Relaxed crystal structures

Li2InTe2 (P-3m1), relaxed in r2SCAN:
{"group": "P-3m1", "cell": {"a": 4.499, "c": 7.49}, "sites": [["In", "1a", 0, 0, 0], ["Te", "2d", "1/3", "2/3", 0.2455], ["Li", "2d", "1/3", "2/3", 0.6205]]}

Sc5In7Sn8 (P4/m), relaxed in r2SCAN:
{"group": "P4/m", "cell": {"a": 10.029, "c": 4.696}, "sites": [["Sc", "1a", 0, 0, 0], ["Sc", "4j", 0.3888, 0.1975, 0], ["In", "1c", 0.5, 0.5, 0], ["Sn", "4j", 0.1018, 0.3072, 0], ["In", "2f", 0, 0.5, 0.5], ["Sn", "4k", 0.1994, 0.1031, 0.5], ["In", "4k", 0.3004, 0.4092, 0.5]]}

Ca5In2Pb13 (P4/m), relaxed in r2SCAN:
{"group": "P4/m", "cell": {"a": 10.913, "c": 4.905}, "sites": [["Ca", "1a", 0, 0, 0], ["Ca", "4j", 0.3972, 0.203, 0], ["Pb", "1c", 0.5, 0.5, 0], ["Pb", "4j", 0.0958, 0.3057, 0], ["In", "2f", 0, 0.5, 0.5], ["Pb", "4k", 0.2017, 0.1025, 0.5], ["Pb", "4k", 0.2959, 0.4028, 0.5]]}

Zr5In12Sn3 (I4/m), relaxed in r2SCAN:
{"group": "I4/m", "cell": {"a": 9.557, "c": 9.809}, "sites": [["Zr", "2a", 0, 0, 0], ["Zr", "8h", 0.4049, 0.1989, 0], ["Sn", "2b", 0, 0, 0.5], ["In", "8h", 0.1031, 0.2959, 0], ["Sn", "4d", 0, 0.5, 0.25], ["In", "16i", 0.1983, 0.1017, 0.2482]]}

Zr5In12Sn3 (I4/m), relaxed in LDA:
{"group": "I4/m", "cell": {"a": 9.381, "c": 9.622}, "sites": [["Zr", "2a", 0, 0, 0], ["Zr", "8h", 0.4044, 0.1987, 0], ["Sn", "2b", 0, 0, 0.5], ["In", "8h", 0.1028, 0.296, 0], ["Sn", "4d", 0, 0.5, 0.25], ["In", "16i", 0.1982, 0.1019, 0.2483]]}

Sc5In7Sn8 (I4/m), relaxed in r2SCAN:
{"group": "I4/m", "cell": {"a": 9.871, "c": 9.617}, "sites": [["Sc", "2a", 0, 0, 0], ["Sc", "8h", 0.396, 0.2056, 0], ["In", "2b", 0, 0, 0.5], ["In", "8h", 0.0959, 0.3064, 0], ["In", "4d", 0, 0.5, 0.25], ["Sn", "16i", 0.2014, 0.0998, 0.2487]]}

Sc2Zr3In10Sn5 (F222), relaxed in r2SCAN:
{"group": "F222", "cell": {"a": 6.123, "b": 30.646, "c": 9.701}, "sites": [["Zr", "4a", 0, 0, 0], ["Zr", "8f", 0, 0.2002, 0], ["Sc", "8f", 0, 0.3999, 0], ["In", "4b", 0, 0, 0.5], ["In", "8f", 0, 0.1001, 0], ["In", "8f", 0, 0.3005, 0], ["Sn", "4c", 0.25, 0.25, 0.25], ["Sn", "8i", 0.25, 0.0501, 0.25], ["Sn", "8i", 0.25, 0.65, 0.25], ["In", "4d", 0.25, 0.25, 0.75], ["In", "8i", 0.25, 0.15, 0.25], ["In", "8i", 0.25, 0.55, 0.25]]}

Sc2Zr3In10Pb5 (F222), relaxed in r2SCAN:
{"group": "F222", "cell": {"a": 6.215, "b": 31.137, "c": 9.865}, "sites": [["Zr", "4a", 0, 0, 0], ["Zr", "8f", 0, 0.2, 0], ["Sc", "8f", 0, 0.3997, 0], ["In", "4b", 0, 0, 0.5], ["In", "8f", 0, 0.1001, 0], ["In", "8f", 0, 0.3001, 0], ["Pb", "4c", 0.25, 0.25, 0.25], ["Pb", "8i", 0.25, 0.0509, 0.25], ["Pb", "8i", 0.25, 0.6496, 0.25], ["In", "4d", 0.25, 0.25, 0.75], ["In", "8i", 0.25, 0.1507, 0.25], ["In", "8i", 0.25, 0.5491, 0.25]]}

Sc5In7Pb8 (I4/m), relaxed in r2SCAN:
{"group": "I4/m", "cell": {"a": 10.17, "c": 9.787}, "sites": [["Sc", "2a", 0, 0, 0], ["Sc", "8h", 0.398, 0.2029, 0], ["In", "2b", 0, 0, 0.5], ["In", "8h", 0.0965, 0.3077, 0], ["In", "4d", 0, 0.5, 0.25], ["Pb", "16i", 0.2049, 0.0978, 0.2488]]}

Zr5In7Ga5Sn3 (F222), relaxed in LDA:
{"group": "F222", "cell": {"a": 5.753, "b": 28.774, "c": 9.458}, "sites": [["Zr", "4a", 0, 0, 0], ["Zr", "8f", 0, 0.2011, 0], ["Zr", "8f", 0, 0.4012, 0], ["Ga", "4b", 0, 0, 0.5], ["Ga", "8f", 0, 0.1014, 0], ["Ga", "8f", 0, 0.3015, 0], ["Sn", "4c", 0.25, 0.25, 0.25], ["Sn", "8i", 0.25, 0.0492, 0.25], ["In", "8i", 0.25, 0.6509, 0.25], ["In", "4d", 0.25, 0.25, 0.75], ["In", "8i", 0.25, 0.1497, 0.25], ["In", "8i", 0.25, 0.5518, 0.25]]}

Hf5In7Ga5Sn3 (F222), relaxed in LDA:
{"group": "F222", "cell": {"a": 5.739, "b": 28.704, "c": 9.387}, "sites": [["Hf", "4a", 0, 0, 0], ["Hf", "8f", 0, 0.2013, 0], ["Hf", "8f", 0, 0.4013, 0], ["Ga", "4b", 0, 0, 0.5], ["Ga", "8f", 0, 0.1015, 0], ["Ga", "8f", 0, 0.3016, 0], ["Sn", "4c", 0.25, 0.25, 0.25], ["Sn", "8i", 0.25, 0.0492, 0.25], ["In", "8i", 0.25, 0.6508, 0.25], ["In", "4d", 0.25, 0.25, 0.75], ["In", "8i", 0.25, 0.1497, 0.25], ["In", "8i", 0.25, 0.5518, 0.25]]}

Zr5In7Al5Sn3 (F222), relaxed in LDA:
{"group": "F222", "cell": {"a": 5.795, "b": 28.992, "c": 9.361}, "sites": [["Zr", "4a", 0, 0, 0], ["Zr", "8f", 0, 0.2011, 0], ["Zr", "8f", 0, 0.4012, 0], ["Al", "4b", 0, 0, 0.5], ["Al", "8f", 0, 0.1013, 0], ["Al", "8f", 0, 0.3014, 0], ["Sn", "4c", 0.25, 0.25, 0.25], ["Sn", "8i", 0.25, 0.0494, 0.25], ["In", "8i", 0.25, 0.6508, 0.25], ["In", "4d", 0.25, 0.25, 0.75], ["In", "8i", 0.25, 0.1498, 0.25], ["In", "8i", 0.25, 0.5517, 0.25]]}

Zr5In7Ga5Sn3 (Cccm), relaxed in r2SCAN:
{"group": "Cccm", "cell": {"a": 5.854, "b": 29.274, "c": 9.639}, "sites": [["Zr", "4e", 0.25, 0.25, 0], ["Zr", "8l", 0.243, 0.0488, 0], ["Zr", "8l", 0.2565, 0.6514, 0], ["Ga", "4f", 0.25, 0.75, 0], ["Ga", "8l", 0.2579, 0.1486, 0], ["Ga", "8l", 0.2415, 0.5516, 0], ["Sn", "4a", 0, 0, 0.25], ["Sn", "8h", 0, 0.2003, 0.25], ["In", "8h", 0, 0.1, 0.25], ["In", "8h", 0, 0.3011, 0.25], ["In", "8h", 0, 0.4006, 0.25], ["In", "4b", 0, 0.5, 0.25]]}

Zr5In7Ga5Sn3 (F222), relaxed in r2SCAN:
{"group": "F222", "cell": {"a": 5.853, "b": 29.284, "c": 9.638}, "sites": [["Zr", "4a", 0, 0, 0], ["Zr", "8f", 0, 0.2012, 0], ["Zr", "8f", 0, 0.4014, 0], ["Ga", "4b", 0, 0, 0.5], ["Ga", "8f", 0, 0.1014, 0], ["Ga", "8f", 0, 0.3016, 0], ["Sn", "4c", 0.25, 0.25, 0.25], ["Sn", "8i", 0.25, 0.0493, 0.25], ["In", "8i", 0.25, 0.6508, 0.25], ["In", "4d", 0.25, 0.25, 0.75], ["In", "8i", 0.25, 0.1497, 0.25], ["In", "8i", 0.25, 0.5517, 0.25]]}

Zr5In7Ga5Sn3 (I4/m), relaxed in r2SCAN:
{"group": "I4/m", "cell": {"a": 9.317, "c": 19.202}, "sites": [["Zr", "4e", 0, 0, 0.1222], ["Zr", "16i", 0.403, 0.1997, 0.1243], ["Ga", "4e", 0, 0, 0.366], ["Ga", "16i", 0.1001, 0.2977, 0.1225], ["In", "4c", 0, 0.5, 0], ["In", "8h", 0.2018, 0.0972, 0], ["Sn", "8h", 0.3004, 0.399, 0], ["Sn", "4d", 0, 0.5, 0.25], ["In", "16i", 0.1988, 0.1018, 0.2484]]}
